Relaxed structures: Im-3m Li(100) on Fm-3m YPo(100)

8 cells of Li(100) on 5 of YPo(100), with [011] along [01-3]; the film is strained by +1.5% and +1.5% in the plane and −2.1% along its normal. The learned potential PET-MAD placed the film on the substrate, for up to three pairs of terminations. DFT then relaxed up to 6 Å on each side of the interface, with the rest of the substrate held and the rest of the film rigid, and the same atoms of each slab alone.

The interface (Li56Po20Y20), relaxed in r2SCAN+rVV10:
96
Lattice="4.4584 8.9167 0 -8.9167 4.4584 0 0 0 35.84" pbc="T T F"
Po -8.842 4.48 6.553
Po -4.384 4.48 6.553
Po 0.074 4.48 6.553
Po -4.384 8.938 6.553
Po 0.074 8.938 6.553
Y -2.152 2.249 7.444
Y -6.61 6.707 7.444
Y -2.152 6.707 7.444
Y 2.306 6.707 7.444
Y -2.152 11.165 7.444
Y -8.838 4.476 9.693
Y -4.38 4.476 9.693
Y 0.079 4.476 9.693
Y -4.38 8.935 9.693
Y 0.079 8.935 9.693
Po -2.161 2.248 10.518
Po -6.619 6.706 10.518
Po -2.161 6.706 10.518
Po 2.297 6.706 10.518
Po -2.161 11.164 10.518
Po -8.857 4.476 13.137
Po -4.392 4.473 13.136
Po 0.073 4.47 13.136
Po -4.389 8.938 13.136
Po 0.064 8.925 13.137
Y -2.173 2.245 13.917
Y -6.613 6.699 13.914
Y -2.166 6.693 13.915
Y 2.294 6.701 13.922
Y -2.161 11.168 13.916
Y -8.812 4.474 16.244
Y 0.02 4.465 16.243
Y -4.391 8.887 16.243
Y 0.059 8.971 16.245
Y -4.395 4.469 16.255
Po -2.151 2.2 17.12
Po -6.639 6.739 17.115
Po -2.127 6.714 17.117
Po 2.291 6.698 17.111
Po -2.207 11.143 17.118
Li -2.221 4.223 19.126
Li -6.579 4.715 19.125
Li -4.151 6.644 19.124
Li -0.186 11.206 19.127
Li 1.778 4.499 19.18
Li 0.094 7.193 19.176
Li 2.79 8.884 19.178
Li -4.438 10.644 19.181
Li 0.054 2.228 20.506
Li -2.171 8.917 20.503
Li -4.405 4.464 21.142
Li -0.888 5.486 21.194
Li -5.432 7.966 21.192
Li 1.073 9.854 21.189
Li -3.457 12.356 21.189
Li 2.281 6.688 21.32
Li -2.13 3.24 22.551
Li -6.684 5.673 22.559
Li -3.188 6.737 22.555
Li -1.162 11.098 22.555
Li 1.145 4.325 22.673
Li -0.079 7.824 22.677
Li 3.418 9.046 22.671
Li -4.274 10.008 22.666
Li 0.052 2.229 24.348
Li -4.407 4.458 24.348
Li -1.063 5.572 24.348
Li 2.281 6.687 24.348
Li -5.521 7.802 24.348
Li -2.177 8.916 24.348
Li 1.166 10.031 24.348
Li -3.292 12.26 24.348
Li -2.179 3.347 25.998
Li 1.165 4.461 25.998
Li -6.637 5.576 25.998
Li -3.294 6.69 25.998
Li 0.05 7.805 25.998
Li 3.394 8.919 25.998
Li -4.408 10.034 25.998
Li -1.064 11.149 25.998
Li 0.05 2.239 27.625
Li -4.408 4.468 27.625
Li -1.064 5.583 27.625
Li 2.279 6.697 27.625
Li -5.523 7.812 27.625
Li -2.179 8.926 27.625
Li 1.165 10.041 27.625
Li -3.294 12.27 27.625
Li -2.182 3.355 29.432
Li 1.162 4.47 29.432
Li -6.64 5.584 29.432
Li -3.296 6.699 29.432
Li 0.047 7.814 29.432
Li 3.391 8.928 29.432
Li -4.411 10.043 29.432
Li -1.067 11.157 29.432

The strained slab of Im-3m Li(100) alone (Li56), relaxed in r2SCAN+rVV10:
56
Lattice="4.4584 8.9167 0 -8.9167 4.4584 0 0 0 24" pbc="T T F"
Li -2.181 3.342 6.914
Li 1.163 4.456 6.914
Li -6.639 5.571 6.914
Li -3.295 6.686 6.914
Li 0.048 7.8 6.914
Li 3.392 8.915 6.914
Li -4.41 10.029 6.914
Li -1.066 11.144 6.914
Li 0.051 2.225 8.722
Li -4.407 4.454 8.722
Li -1.064 5.569 8.722
Li 2.28 6.683 8.722
Li -5.522 7.798 8.722
Li -2.178 8.912 8.722
Li 1.166 10.027 8.722
Li -3.293 12.256 8.722
Li -2.177 3.334 10.35
Li 1.167 4.448 10.35
Li -6.636 5.563 10.35
Li -3.292 6.677 10.35
Li 0.052 7.792 10.35
Li 3.396 8.906 10.35
Li -4.407 10.021 10.35
Li -1.063 11.136 10.35
Li 0.053 2.216 12.002
Li -4.405 4.445 12.002
Li -1.062 5.559 12.002
Li 2.282 6.674 12.002
Li -5.52 7.789 12.002
Li -2.176 8.903 12.002
Li 1.168 10.018 12.002
Li -3.291 12.247 12.002
Li -2.178 3.334 13.652
Li 1.166 4.448 13.652
Li -6.636 5.563 13.652
Li -3.292 6.677 13.652
Li 0.051 7.792 13.652
Li 3.395 8.906 13.652
Li -4.407 10.021 13.652
Li -1.063 11.136 13.652
Li 0.051 2.226 15.279
Li -4.407 4.455 15.279
Li -1.063 5.569 15.279
Li 2.281 6.684 15.279
Li -5.522 7.799 15.279
Li -2.178 8.913 15.279
Li 1.166 10.028 15.279
Li -3.292 12.257 15.279
Li -2.181 3.342 17.086
Li 1.163 4.457 17.086
Li -6.639 5.571 17.086
Li -3.295 6.686 17.086
Li 0.049 7.801 17.086
Li 3.392 8.915 17.086
Li -4.41 10.03 17.086
Li -1.066 11.144 17.086
